Relaxed surfaces of AsAlZr2O8 (I-4)

Miller indices refer to the conventional cell with roughly a = 4.8 Å, c = 10.5 Å. A slab's termination, or an adsorbate's site, needn't be the most stable one. Unless it was free, the lattice is the bulk crystal's, which may come from another functional.

A (112) slab (4 Al, 4 As, 32 O and 8 Zr atoms), relaxed in r2SCAN with the first 20 atoms held:
48
Lattice="6.2861 0 0 0 6.8697 0 0 0 25.9418" pbc="T T F"
O 0.334 0.177 11.302
Zr 4.409 0 11.483
Al 1.266 1.717 11.483
As 4.409 3.435 11.483
Zr 1.266 5.152 11.483
O 5.269 4.876 11.718
O 4.971 1.993 12.175
O 2.91 3.708 12.226
O 2.609 6.597 12.688
O 1.161 2.075 13.253
O 0.968 4.795 13.55
O 5.134 6.693 13.579
O 4.743 3.612 14.178
As 2.532 0 14.359
Zr 5.675 1.717 14.359
Zr 2.532 3.435 14.359
Al 5.675 5.152 14.359
O 3.392 1.442 14.595
O 1.034 0.273 15.103
O 3.094 5.428 15.052
O 5.796 6.183 6.913
O 4.9 2.402 7.588
O 2.84 6.712 7.828
O 2.14 3.564 8.163
As 6.156 6.818 8.35
O 0.884 1.331 8.595
Zr 3.225 1.651 8.554
Zr 0.043 3.241 8.622
Al 2.479 5.252 8.659
O 0.637 5.423 9.161
O 4.871 0.363 9.415
O 4.461 3.274 9.802
O 2.958 5.498 10.367
O 2.847 1.37 10.65
O 0.733 3.211 10.651
O 0.735 3.164 15.628
O 5.586 5.484 16.069
O 5.331 1.26 16.35
O 3.234 3.264 16.442
Al 3.706 1.643 16.851
O 2.886 0.147 17.234
Zr 3.983 5.182 17.24
Zr 0.501 6.815 17.312
As 0.591 3.376 17.36
O 1.484 4.818 17.708
O 5.301 3.551 17.942
O 1.178 1.933 18.003
O 5.291 6.28 18.412

A (100) slab (5 Al, 5 As, 40 O and 10 Zr atoms), relaxed in r2SCAN:
60
Lattice="4.8576 0 0 0 10.5293 0 0 0 27.1396" pbc="T T F"
O 1.2 3.904 7.663
O 0.758 0.927 7.791
O 3.572 6.386 7.8
O 3.856 9.115 7.791
Zr 0.113 5.32 8.615
As 4.631 10.383 8.594
Al 2.862 7.727 8.723
Zr 2.105 2.627 8.849
O 1.193 7.074 9.247
O 3.327 0.759 9.314
O 3.945 3.514 9.585
O 0.727 9.749 9.92
O 1.538 4.41 10.109
O 3.22 8.673 10.225
O 3.733 6.143 10.338
O 1.153 1.809 10.375
Zr 2.355 0.035 11.113
Al 4.73 2.818 11.136
As 2.473 5.35 11.143
Zr 0.053 7.974 11.143
O 3.43 1.829 11.883
O 1.269 6.232 11.943
O 3.294 4.443 12.316
O 1.562 8.868 12.284
O 4.028 9.742 12.323
O 0.813 3.579 12.518
O 3.781 7.067 12.738
O 1.212 0.903 12.787
As 0 0.012 13.57
Zr 2.429 2.664 13.57
Zr 0 5.331 13.57
Al 2.429 7.943 13.57
O 3.646 0.903 14.353
O 1.076 7.067 14.401
O 4.044 3.579 14.622
O 1.564 4.443 14.824
O 0.83 9.742 14.817
O 3.295 8.868 14.856
O 3.589 6.232 15.197
O 1.428 1.829 15.256
Zr 2.503 0.035 16.026
Al 0.127 2.818 16.004
As 2.385 5.35 15.997
Zr 4.805 7.974 15.997
O 3.705 1.809 16.765
O 1.124 6.143 16.802
O 1.638 8.673 16.915
O 3.32 4.41 17.031
O 4.13 9.749 17.219
O 0.913 3.514 17.555
O 1.531 0.759 17.826
O 3.665 7.074 17.892
Zr 2.753 2.627 18.29
Al 1.996 7.727 18.416
Zr 4.745 5.32 18.525
As 0.227 10.383 18.546
O 4.099 0.927 19.348
O 1.286 6.386 19.339
O 1.002 9.115 19.349
O 3.657 3.904 19.476

A (001) slab (2 Al, 2 As, 16 O and 4 Zr atoms), relaxed in r2SCAN with the first 8 atoms held:
24
Lattice="4.8576 0 0 0 4.8576 0 0 0 24.6256" pbc="T T F"
Al 2.429 0 10.981
Zr 0 2.429 10.981
O 3.771 0.836 11.861
O 1.087 4.021 11.861
O 1.217 1.602 12.765
O 3.641 3.255 12.765
Zr 0 0 13.614
As 2.429 2.429 13.614
O 1.173 0.971 7.305
O 3.685 3.886 7.305
As 0 0 8.045
Zr 2.429 2.429 8.513
O 4.01 1.171 8.964
O 0.847 3.687 8.964
O 1.607 1.343 10.05
O 3.25 3.514 10.05
O 3.258 1.171 14.345
O 1.599 3.687 14.345
O 0.875 1.15 15.299
O 3.983 3.708 15.299
Zr 2.429 0 16.216
Al 0 2.429 16.322
O 3.604 1.37 17.025
O 1.253 3.487 17.025

A (103) slab (4 Al, 4 As, 32 O and 8 Zr atoms), relaxed in r2SCAN with the first 18 atoms held:
48
Lattice="4.8576 0 0 -2.4288 8.9894 0 0 0 25.9186" pbc="T T F"
Zr 2.429 1.542 11.306
O 0.836 2.938 11.383
O -1.087 8.725 11.526
O 3.255 3.572 12.039
As 2.429 5.052 12.018
O -1.217 6.219 12.222
O 1.087 7.369 12.505
O 4.021 1.176 12.656
Al 2.429 8.562 12.729
O 1.217 4.879 13.19
Zr 0 3.083 13.44
O 1.602 1.6 13.464
Zr 0 6.594 14.151
O -1.593 7.99 14.228
O -1.087 4.787 14.371
As 2.429 1.115 14.862
O 0.827 8.624 14.884
O 3.641 2.282 15.067
O 3.105 4.117 7.226
O 3.946 0.733 7.62
Zr 2.554 2.438 7.977
Zr 2.318 5.535 8.59
O 0.819 6.771 8.646
O 1.124 3.769 8.683
As 4.774 0.08 8.948
O -1.632 7.609 8.917
O 1.21 1.177 9.195
O 3.504 2.548 9.685
O -0.951 5.222 9.883
Al -0.009 3.715 10.04
O 1.214 8.932 10.231
O 1.496 5.444 10.645
Zr -0.014 7.099 10.55
O 1.092 3.453 15.35
O 1.586 6.222 15.432
Al 2.458 4.652 15.613
O 1.297 0.926 16.131
Zr 2.361 8.033 16.338
O -0.858 6.749 16.414
Zr -0.109 2.783 16.99
O 3.311 4.071 17.021
O 3.758 0.931 17.319
Al 2.116 0.969 17.916
O 1.387 7.231 17.891
As -0.242 6.824 18.089
O -1.029 8.393 18.28
O 1.221 2.347 18.369
O -0.576 5.68 19.149

A (107) slab (8 Al, 8 As, 64 O and 16 Zr atoms), relaxed in r2SCAN with the first 38 atoms held:
96
Lattice="4.8576 0 0 -2.4288 17.7982 0 0 0 27.7499" pbc="T T F"
O -0.836 7.756 11.629
O 3.255 10.223 11.811
Zr 2.429 3.893 11.904
O 1.217 15.734 11.882
O 3.515 0.514 12.029
As 2.429 11.632 12.263
O 0.836 5.191 12.423
O 1.602 7.899 12.53
Al 0 1.573 12.622
O -1.217 12.673 12.829
Zr 0 9.312 12.981
O -1.087 15.269 12.971
O 4.021 3.115 13.066
O 3.255 5.583 13.247
O 1.217 11.094 13.318
Zr 0 17.051 13.341
O 1.087 13.672 13.466
As 2.429 6.992 13.7
O 0.836 0.551 13.86
O 1.602 3.258 13.967
Al 2.429 14.731 14.059
O 3.641 8.033 14.266
Zr 0 4.672 14.418
O -1.087 10.629 14.408
O 1.593 16.273 14.502
O 3.255 0.943 14.684
O 1.217 6.453 14.755
Zr 0 12.411 14.778
O 1.087 9.032 14.903
As 2.429 2.352 15.137
O -1.593 13.709 15.296
O -0.827 16.416 15.404
Al 2.429 10.091 15.496
O 3.641 3.392 15.703
O 3.771 5.989 15.845
Zr 0 0.032 15.855
O 1.593 11.633 15.939
O 0.827 14.101 16.121
O 1.304 6.267 7.465
As 0.289 7.668 7.675
O 3.975 3.94 8.134
O 1.206 8.815 8.487
O 1.215 11.725 8.564
O 3.863 7.08 8.732
O 0.982 1.704 8.816
Zr 2.572 5.484 8.88
As 0.033 3.044 9.236
O -1.304 9.838 9.201
Zr 2.369 13.068 9.266
O 1.275 17.222 9.491
Al 0.077 10.816 9.604
O 1.103 14.623 9.676
O 1.249 4.104 9.838
O 1.466 6.733 10.139
O -0.791 12.406 10.133
O -1.454 14.916 10.191
Zr 2.326 0.783 10.281
O 3.686 2.496 10.322
Zr 2.494 8.669 10.35
As 2.126 16.078 10.448
O 3.607 5.16 10.659
O 0.9 9.91 10.928
O -1.44 17.261 11.006
O 1.606 12.58 11.13
Al 0.081 6.287 11.224
O 1.35 2.119 11.582
Zr -0.038 14.031 11.577
O 1.187 1.803 16.139
Zr 0.061 7.691 16.294
O 1.142 4.386 16.401
As 0.002 15.493 16.539
O 3.308 9.05 16.624
O -0.877 11.645 16.867
Al 2.55 5.374 17.018
O 1.199 16.556 17.09
O 3.698 1.389 17.299
O 1.675 6.892 17.424
Zr 2.387 13.045 17.425
Zr 0.007 3.116 17.643
O 0.888 9.483 17.603
O -1.185 15.009 17.663
O -1.381 17.603 17.8
As -0.032 10.85 18.141
O 3.472 4.413 18.187
O -0.708 7.304 18.264
Al 2.358 0.902 18.438
Zr 2.669 8.447 18.406
O 1.181 11.862 18.688
O 1.358 2.308 18.84
O 1.246 14.612 18.845
O -1.274 12.918 19.051
Zr 2.248 16.449 19.072
O -1.126 10.113 19.191
Al -0.421 14.391 19.332
O 0.897 17.768 19.594
O -1.236 15.627 20.237

A (105) slab (12 Al, 12 As, 96 O and 24 Zr atoms), relaxed in r2SCAN with the first 54 atoms held:
144
Lattice="9.7153 0 0 -2.4288 13.2361 0 0 0 26.6796" pbc="T T F"
Al 0 7.463 11.178
Al 4.858 7.463 11.178
O -1.602 11.517 11.364
O 3.255 11.517 11.364
O -0.836 9.045 11.451
O 4.021 9.045 11.451
As 2.429 12.967 11.661
As 7.286 12.967 11.661
O 1.342 3.424 11.97
O 6.2 3.424 11.97
O 1.212 0.827 12.111
O 6.07 0.827 12.111
Zr 2.429 5.235 12.144
Zr 7.286 5.235 12.144
O 1.602 9.285 12.332
O 6.46 9.285 12.332
O 0.836 6.582 12.519
O 5.694 6.582 12.519
O 3.515 1.889 12.636
O 8.373 1.889 12.636
Zr 0 10.739 12.627
Zr 4.858 10.739 12.627
O 1.217 12.547 12.769
O 6.074 12.547 12.769
Al 0 3.007 13.11
Al 4.858 3.007 13.11
O 3.255 7.061 13.296
O 8.113 7.061 13.296
O -0.836 4.588 13.383
O 4.021 4.588 13.383
As 2.429 8.51 13.593
As 7.286 8.51 13.593
O -1.087 12.203 13.902
O 3.771 12.203 13.902
O -1.217 9.606 14.043
O 3.641 9.606 14.043
Zr 2.429 0.778 14.076
Zr 7.286 0.778 14.076
O 1.602 4.828 14.264
O 6.46 4.828 14.264
O 0.836 2.125 14.451
O 5.694 2.125 14.451
Zr 0 6.282 14.559
Zr 4.858 6.282 14.559
O 1.087 10.669 14.568
O 5.944 10.669 14.568
O 1.217 8.09 14.701
O 6.074 8.09 14.701
Al 2.429 11.786 15.042
Al 7.286 11.786 15.042
O 3.255 2.604 15.228
O 8.113 2.604 15.228
O 4.021 0.131 15.315
O 8.879 0.131 15.315
O 1.185 7.049 7.468
O 5.938 7.228 7.48
As 4.955 8.684 7.494
O 6.079 12.629 7.933
O 1.156 12.657 7.993
O 1.145 9.807 8.054
O 3.803 4.906 8.214
As 0.434 8.344 8.268
O 5.876 9.841 8.345
O 8.689 5.004 8.352
Zr 4.807 0.773 8.532
Zr -0.134 0.87 8.493
O -1.212 8.112 8.48
O 3.661 8.141 8.67
O 8.239 2.22 8.793
O 3.525 2.4 8.795
O 3.486 10.925 8.761
Zr 2.613 6.381 8.858
Zr 7.145 6.449 8.919
O -1.348 10.858 8.871
Al 4.977 11.794 9.049
Al 0.01 11.913 9.146
O 5.833 2.711 9.237
O 0.91 2.874 9.226
As 4.589 3.889 9.377
O 6.468 0.187 9.475
O 1.607 0.333 9.489
As -0.132 4.2 9.528
O 5.831 5.149 9.795
O 1.165 7.966 9.878
O 1.127 5.317 9.999
O 6.224 7.855 10.086
Zr 7.296 9.807 10.109
Zr 2.55 9.893 10.057
O 4.017 0.539 10.439
O 8.88 0.509 10.43
O 0.899 11.105 10.503
O 5.727 11.114 10.554
Zr 2.38 2.032 10.706
Zr 7.292 2.014 10.669
O 3.43 6.448 10.724
O 8.336 6.391 10.717
O 3.607 3.824 10.798
O 8.527 3.81 10.823
As 2.454 4.044 15.492
As 7.311 4.044 15.49
O -1.061 7.71 15.83
O 3.796 7.711 15.83
O 3.691 5.103 15.948
O 8.55 5.103 15.948
Zr 0.034 9.516 16.101
Zr 4.891 9.516 16.1
O 1.561 0.202 16.195
O 6.418 0.201 16.196
O -1.595 10.881 16.279
O 3.262 10.881 16.279
Zr -0.01 1.644 16.556
Zr 4.849 1.645 16.555
O 1.164 6.209 16.568
O 6.021 6.211 16.57
O 1.322 3.588 16.695
O 6.181 3.589 16.696
Al 2.548 7.307 17.081
Al 7.406 7.307 17.082
O 1.624 8.835 17.33
O 6.482 8.836 17.329
O 0.796 11.438 17.286
O 5.653 11.438 17.286
As -0.104 13.016 17.706
As 4.753 13.016 17.707
O 3.814 3.27 17.865
O 8.672 3.269 17.866
Zr -0.025 5.132 17.928
Zr 4.832 5.132 17.929
O 3.794 0.565 17.997
O 8.652 0.564 17.999
O -0.817 9.281 18.058
O 4.041 9.281 18.058
Zr 2.595 10.569 18.096
Zr 7.452 10.57 18.096
O 1.429 1.497 18.213
O 6.287 1.498 18.213
O 3.431 6.435 18.341
O 8.289 6.435 18.341
Al 2.15 3.083 18.38
Al 7.007 3.083 18.38
O -1.133 12.187 18.786
O 3.724 12.187 18.787
O 1.295 4.352 19.187
O 6.152 4.352 19.188

A (118) slab (9 Al, 9 As, 72 O and 18 Zr atoms), relaxed in r2SCAN with the first 48 atoms held:
108
Lattice="6.8697 0 0 3.4349 14.7136 0 0 0 26.0574" pbc="T T F"
Al 1.717 1.222 10.908
Zr 5.152 1.222 10.908
O 5.428 10.741 10.988
O 4.795 3.306 11.051
O 2.075 2.975 11.178
O 3.162 5.325 11.245
O 8.311 10.231 11.183
O 7.047 12.747 11.187
O 7.142 4.81 11.443
O 3.258 12.079 11.443
As 3.435 6.975 11.522
Zr 6.87 6.975 11.522
Zr 5.152 12.728 12.137
Al 8.587 12.728 12.137
O 1.993 7.533 12.217
O 1.36 0.098 12.28
O 4.876 7.024 12.412
O 3.612 9.54 12.416
O 8.945 14.481 12.407
O 6.597 2.118 12.474
O 3.708 1.602 12.672
O 6.693 8.872 12.672
Zr 3.435 3.767 12.751
As 6.87 3.767 12.751
O 5.428 4.326 13.446
Al 5.152 9.521 13.366
Zr 8.587 9.521 13.366
O 8.229 11.604 13.509
O 1.442 3.817 13.641
O 7.047 6.332 13.645
O 5.51 11.274 13.636
O 6.597 13.624 13.703
O 3.258 5.664 13.901
O 3.708 13.108 13.901
As 3.435 0.56 13.98
Zr 6.87 0.56 13.98
Al 1.717 6.313 14.595
Zr 5.152 6.313 14.595
O 1.993 1.118 14.675
O 4.795 8.397 14.738
O 4.876 0.609 14.87
O 3.612 3.125 14.874
O 2.075 8.066 14.865
O 3.162 10.416 14.932
O 6.693 2.457 15.13
O 7.142 9.901 15.13
As 3.435 12.066 15.209
Zr 6.87 12.066 15.209
As 3.499 1.392 6.945
O 6.782 14.437 7.511
O 6.816 7.487 7.577
O 3.616 14.498 7.629
O 2.035 2.105 7.747
O 3.175 7.227 7.677
O 4.905 1.837 7.979
Zr 6.933 1.895 8.067
Al 8.419 7.624 8.35
Zr 5.023 7.698 8.455
O 3.113 11.816 8.619
O 4.681 9.644 8.653
O 3.591 4.399 8.815
O 8.925 9.262 8.837
O 6.758 3.806 8.855
O 7.031 11.341 8.937
As 3.426 13.406 8.89
Zr 6.895 13.418 9.2
Al 5.172 4.439 9.649
Zr 1.855 4.47 9.688
O 8.234 6.448 9.741
O 8.885 14.025 9.693
O 4.874 13.507 9.827
O 5.512 6.167 9.915
O 7.073 1.319 9.968
O 6.632 8.561 10.003
O 3.29 0.643 10.22
Zr 3.413 10.204 10.16
As 6.872 10.236 10.217
O 3.743 8.007 10.26
Zr 1.752 3.052 16.016
Al 5.09 3.191 15.968
O 5.647 4.904 16.002
O 1.478 5.237 15.951
O 4.872 11.991 16.113
O 8.885 12.45 16.066
O 3.613 14.498 16.138
O 6.625 7.242 16.228
Zr 3.396 8.753 16.332
O 6.694 13.869 16.323
As 6.892 8.873 16.505
O 3.782 6.801 16.569
Zr 5.121 0.068 17.006
Al 5.181 14.587 17.049
O 3.52 4.002 17.231
O 2.191 1.518 17.263
O 5.108 1.941 17.252
O 5.408 9.381 17.266
O 8.354 8.941 17.353
O 7.063 11.386 17.503
Zr 7.081 5.41 17.571
O 7.411 3.586 17.655
As 3.628 5.555 17.84
Al 8.696 11.905 17.882
O 3.241 10.859 17.986
Zr 5.132 11.555 18.154
O 4.975 13.405 18.395
O 8.718 13.495 18.517
O 5.121 5.766 18.61
O 2.161 5.99 18.559

A (118) slab (9 Al, 9 As, 72 O and 18 Zr atoms), relaxed in r2SCAN with the first 42 atoms held:
108
Lattice="6.8697 0 0 3.4349 14.7136 0 0 0 27.2864" pbc="T T F"
O 7.142 4.81 11.443
O 3.258 12.079 11.443
As 3.435 6.975 11.522
Zr 6.87 6.975 11.522
Zr 5.152 12.728 12.137
Al 8.587 12.728 12.137
O 1.993 7.533 12.217
O 1.36 0.098 12.28
O 4.876 7.024 12.412
O 3.612 9.54 12.416
O 8.945 14.481 12.407
O 6.597 2.118 12.474
O 3.708 1.602 12.672
O 6.693 8.872 12.672
Zr 3.435 3.767 12.751
As 6.87 3.767 12.751
O 5.428 4.326 13.446
Al 5.152 9.521 13.366
Zr 8.587 9.521 13.366
O 8.229 11.604 13.509
O 1.442 3.817 13.641
O 7.047 6.332 13.645
O 5.51 11.274 13.636
O 6.597 13.624 13.703
O 3.258 5.664 13.901
O 3.708 13.108 13.901
As 3.435 0.56 13.98
Zr 6.87 0.56 13.98
Al 1.717 6.313 14.595
Zr 5.152 6.313 14.595
O 1.993 1.118 14.675
O 4.795 8.397 14.738
O 4.876 0.609 14.87
O 3.612 3.125 14.874
O 2.075 8.066 14.865
O 3.162 10.416 14.932
O 6.693 2.457 15.13
O 7.142 9.901 15.13
As 3.435 12.066 15.209
Zr 6.87 12.066 15.209
Zr 1.717 3.106 15.824
Al 5.152 3.106 15.824
O 6.649 7.456 7.537
O 2.933 7.851 7.795
O 2.301 9.096 8.42
Al 8.06 7.673 8.547
Zr 5.022 7.711 8.56
As 3.539 13.405 8.624
O 3.534 4.418 8.775
O 6.987 11.512 8.795
O 3.161 11.74 8.777
O 6.805 4.062 8.879
O 5.077 9.737 8.872
Zr 6.927 13.483 9.4
O 8.884 14.044 9.447
Al 5.172 4.424 9.535
Zr 1.722 4.411 9.667
O 8.229 6.455 9.814
O 4.907 13.453 9.836
O 5.427 6.212 9.941
O 6.823 8.474 9.898
As 6.615 10.251 9.899
O 7.102 1.293 10.022
O 3.311 0.726 10.073
Zr 3.379 10.324 10.214
O 3.695 8.078 10.29
Zr 5.342 1.237 10.845
O 8.18 10.342 10.811
Al 1.761 1.238 10.895
O 4.871 3.261 10.93
O 5.435 10.812 11.024
O 2.103 2.979 11.191
O 3.147 5.325 11.313
O 7.069 12.868 11.255
O 1.377 5.207 15.965
O 5.56 4.854 16.072
O 4.877 11.889 16.109
O 8.86 12.358 16.07
O 3.649 14.381 16.104
O 6.595 7.21 16.223
Zr 3.397 8.829 16.332
O 6.684 13.831 16.405
O 3.682 6.777 16.542
As 6.884 8.873 16.492
O 2.215 1.664 17.203
O 4.926 2.015 17.182
Al 5.087 14.647 17.229
O 5.406 9.256 17.282
Zr 8.583 14.591 17.285
O 8.319 8.86 17.366
O 3.294 4.052 17.475
Zr 6.912 5.528 17.52
O 7.043 11.224 17.492
O 7.243 3.548 17.745
O 3.278 10.553 17.809
Al 8.72 11.595 17.811
As 3.47 5.682 17.867
Zr 5.133 11.466 18.131
O 6.988 0.756 18.422
O 5.049 13.273 18.434
O 1.963 6.1 18.538
O 8.989 13.082 18.536
O 4.998 5.852 18.615
Zr 3.634 2.231 18.791
O 3.896 0.392 18.869
As 7.079 2.322 19.025
O 1.689 2.538 19.814
O 5.615 2.745 19.751

A (127) slab (9 Al, 9 As, 72 O and 18 Zr atoms), relaxed in r2SCAN with the first 44 atoms held:
108
Lattice="9.3117 0 0 1.267 10.7879 0 0 0 25.9215" pbc="T T F"
O 9.832 8.425 10.914
Al 7.632 3.478 10.957
O 6.131 4.487 11.001
O 1.764 6.158 10.975
O 8.962 4.679 11.21
O 4.419 6.417 11.235
As 2.977 7.306 11.266
O 0.695 2.302 11.398
O 3.761 3.559 11.457
Zr 6.365 0.346 11.576
O 4.338 0.846 11.94
Zr 1.709 4.174 11.885
O 7.298 2.16 12.151
Al 6.365 8.002 12.194
O 4.864 9.01 12.238
O 9.808 10.682 12.212
O 7.695 9.203 12.447
O 1.885 0.153 12.472
As 0.442 1.042 12.503
O 8.74 6.826 12.635
O 2.494 8.082 12.694
Zr 5.098 4.87 12.812
Zr 9.754 8.697 13.121
O 3.071 5.369 13.177
Al 3.831 1.737 13.431
O 7.274 4.417 13.449
O 6.031 6.684 13.388
O 2.33 2.746 13.475
O 5.161 2.939 13.683
O 0.618 4.676 13.708
As 8.487 5.565 13.74
O 6.206 0.561 13.872
O 9.271 1.818 13.931
Zr 3.831 9.393 14.049
Zr 7.22 2.433 14.358
O 1.804 9.893 14.413
O 3.496 0.419 14.624
Al 2.564 6.261 14.667
O 1.062 7.269 14.712
O 6.007 8.941 14.685
O 3.894 7.462 14.92
O 8.663 9.2 14.945
As 7.22 10.089 14.976
O 4.939 5.085 15.108
O 6.899 2.949 7.109
O 9.592 3.838 7.347
O 7.085 10.344 7.571
O 8.986 1.077 7.801
As 8.044 3.93 7.876
Zr 3.367 8.483 8.069
Zr 7.067 1.119 8.162
O 1.558 9.01 8.177
O 5.647 7.838 8.253
O 7.26 5.31 8.466
O 4.263 10.081 8.546
O 3.446 6.38 8.621
O 9.823 6.235 8.711
As 6.8 9.066 8.677
O 8.269 8.317 8.839
O 4.506 4.054 8.873
Al 1.976 5.451 9.013
Zr 0.91 1.961 9.173
O 8.156 2.881 9.364
Zr 5.49 5.893 9.458
O 3.079 1.659 9.584
O 1.799 3.855 9.67
Al 10.173 9.681 9.662
O 7.534 0.057 9.817
O 5.711 1.87 9.87
O 0.93 0.143 10.028
As 4.285 2.82 9.99
O 6.313 9.832 10.146
O 3.249 8.541 10.172
Zr 8.825 6.73 10.315
O 6.772 7.083 10.657
Zr 4.31 10.453 10.662
O 8.033 6.365 15.146
Zr 1.288 3.02 15.385
Zr 5.998 6.929 15.558
O 8.533 3.558 15.657
O 2.155 5.089 15.861
O 7.703 0.897 15.955
O 3.181 2.694 15.99
Al 10.497 10.691 15.968
O 5.883 2.704 16.14
O 1.174 1.131 16.312
O 3.714 9.552 16.486
O 6.61 10.597 16.497
As 5.263 4.222 16.589
Zr 9.329 7.697 16.553
Zr 3.284 0.911 16.722
O 6.674 5.122 16.98
O 7.337 8.072 17.011
O 10.185 9.34 17.048
O 4.927 7.024 17.239
Al 8.411 4.2 17.37
O 0.949 3.597 17.622
O 9.385 5.914 17.633
As 3.92 8.301 17.641
Zr 6.563 1.371 17.824
O 4.105 4.443 17.783
Zr 2.085 5.14 17.783
Al 6.726 9.388 18.036
O 4.518 1.459 18.142
O 2.548 7.41 18.106
O 7.597 2.953 18.344
O 5.032 9.167 18.652
O 7.851 10.421 18.803

A (116) slab (7 Al, 7 As, 56 O and 14 Zr atoms), relaxed in r2SCAN with the first 32 atoms held:
84
Lattice="6.8697 0 0 0 11.5716 0 0 0 26.2026" pbc="T T F"
O 4.795 4.151 11.493
O 3.162 6.179 11.472
Al 1.717 2.063 11.572
Zr 5.152 2.063 11.572
Zr 0 7.849 11.572
As 3.435 7.849 11.572
O 2.075 3.835 11.654
O 0.273 5.688 11.723
O 1.993 8.478 12.204
O 3.612 10.495 12.188
O 4.876 7.993 12.452
O 6.693 9.857 12.514
O 6.597 3.12 13.034
O 1.36 1.092 13.056
As 0 4.79 13.134
Zr 3.435 4.79 13.134
Zr 1.717 10.576 13.134
Al 5.152 10.576 13.134
O 5.51 0.777 13.217
O 3.708 2.629 13.285
O 5.428 5.419 13.766
O 0.177 7.436 13.751
O 1.442 4.934 14.014
O 3.258 6.799 14.077
O 3.162 0.062 14.597
O 4.795 9.605 14.619
Zr 0 1.732 14.697
As 3.435 1.732 14.697
Al 1.717 7.517 14.697
Zr 5.152 7.517 14.697
O 2.075 9.289 14.78
O 0.273 11.142 14.848
O 6.642 7.879 7.54
O 2.95 8.315 7.742
As 3.529 2.35 7.979
O 2.31 9.617 8.229
O 0.103 0.514 8.358
O 3.153 0.728 8.37
Al 1.195 8.222 8.514
Zr 5.021 8.257 8.546
O 5.079 10.299 8.643
O 2.028 3.124 8.746
Zr 0.057 2.538 8.767
O 3.677 5.246 9.064
O 4.897 2.587 9.15
O 6.747 4.556 9.241
As 6.624 10.937 9.591
O 1.364 7.075 9.842
O 6.857 9.166 9.769
Zr 3.385 11.039 9.947
Zr 1.917 5.095 9.967
Al 5.191 5.16 9.996
O 5.504 6.944 10.104
O 3.682 8.792 10.21
O 1.318 11.137 10.48
O 5.44 0.051 10.644
O 0.206 2.115 10.66
O 3.263 1.379 10.996
O 3.644 4.143 15.321
O 1.993 2.129 15.514
O 4.88 1.662 15.599
O 6.68 3.622 15.682
O 5.627 6.22 16.221
O 1.48 6.578 16.162
O 6.632 8.563 16.165
Zr 3.415 10.16 16.183
As 0.024 10.221 16.298
Al 5.075 4.507 16.431
Zr 1.705 4.461 16.506
O 3.771 8.189 16.586
O 0.177 1.163 17.029
O 5.426 10.733 17.045
O 1.455 10.347 17.178
Al 1.856 1.53 17.328
O 3.289 0.505 17.443
O 3.536 5.461 17.529
Zr 5.143 1.428 17.659
Zr 0.181 6.962 17.733
O 5.033 3.261 17.761
O 2.108 3.091 17.896
O 0.438 5.14 18.008
As 3.622 7.087 17.962
O 5.108 7.379 18.724
O 2.155 7.556 18.659

A (305) slab (8 Al, 8 As, 64 O and 16 Zr atoms), relaxed in r2SCAN with the first 36 atoms held:
96
Lattice="4.8576 0 0 -2.4288 19.923 0 0 0 25.2125" pbc="T T F"
Zr 0 4.174 10.847
Al 0 0.606 11.168
O 1.602 2.759 11.294
O 3.771 6.073 11.252
O 1.087 19.322 11.294
O -1.212 11.477 11.378
O -1.217 18.139 11.351
O 0.836 14.755 11.484
As 2.429 16.962 11.489
Zr 2.429 13.395 11.81
O 1.593 7.776 11.924
O -1.602 15.55 11.932
Zr 2.429 9.828 12.13
Al 2.429 6.26 12.451
O 1.342 11.727 12.536
O 3.641 3.87 12.635
O 1.087 5.053 12.578
O -0.827 8.413 12.577
O 1.217 17.131 12.661
O 0.836 0.486 12.768
As 2.429 2.693 12.772
Zr 0 19.049 13.093
O 3.255 1.281 13.216
O -0.836 13.43 13.207
Zr 0 15.482 13.414
Al 0 11.914 13.735
O -1.087 17.381 13.82
O 1.217 2.862 13.945
O 1.212 9.524 13.918
O 3.515 10.707 13.862
O 1.602 14.067 13.861
O 3.265 6.14 14.052
As 0 8.347 14.056
Zr 0 4.78 14.377
O 0.827 6.935 14.499
O 1.593 19.084 14.491
O -1.75 14.469 7.195
O 2.199 5.704 7.253
As -2.384 19.812 7.414
O 1.145 1.161 7.517
O 0.937 17.538 7.703
O 1.898 10.977 8.04
Zr 2.398 16.194 8.079
O -1.558 18.439 8.093
Zr 2.472 12.967 8.331
O 3.608 0.234 8.591
O -0.677 11.538 8.627
As 1.97 4.966 8.651
O 1.156 14.654 8.662
O 1.013 3.495 8.848
O 0.899 8.139 8.815
Al 1.967 9.49 8.968
Zr 2.392 1.941 9.317
O 3.328 4.124 9.326
O -0.86 16.37 9.384
Zr 0.058 18.381 9.44
Al -0.016 14.903 9.945
O 1.365 0.403 10.015
O 1.112 5.739 9.954
O -1.363 13.731 9.997
O 1.573 16.927 10.039
O 3.259 9.079 10.149
O 1.224 12.589 10.134
As -0.021 11.442 10.152
Zr 0.025 7.711 10.51
O 0.906 10.024 10.51
O 4.061 2.081 10.575
Zr -0.049 1.143 14.712
Al 2.419 17.563 15.048
O 3.866 3.023 15.083
O -1.16 15.055 15.191
O 1.048 16.386 15.165
O 3.733 8.56 15.32
O 0.862 11.884 15.267
As 2.432 13.912 15.325
O 1.725 0.32 15.382
O 3.317 12.538 15.691
Zr 2.325 10.505 15.833
O 1.45 4.854 15.853
Zr 2.569 6.719 16.032
Al 2.737 3.694 16.269
O 3.783 5.141 16.407
O 1.387 8.703 16.546
O 4.133 0.785 16.611
O 1.387 14.201 16.595
O -1.624 17.206 16.599
Zr -0.181 15.928 16.837
As 2.469 0.706 16.935
O 2.026 2.359 17.149
Al -0.274 8.806 17.054
O -0.844 10.46 17.096
Zr 0.082 12.438 17.168
O 3.633 7.474 17.573
O 1.643 11.439 17.606
O -0.663 14.31 17.842
O -0.353 19.568 18.104
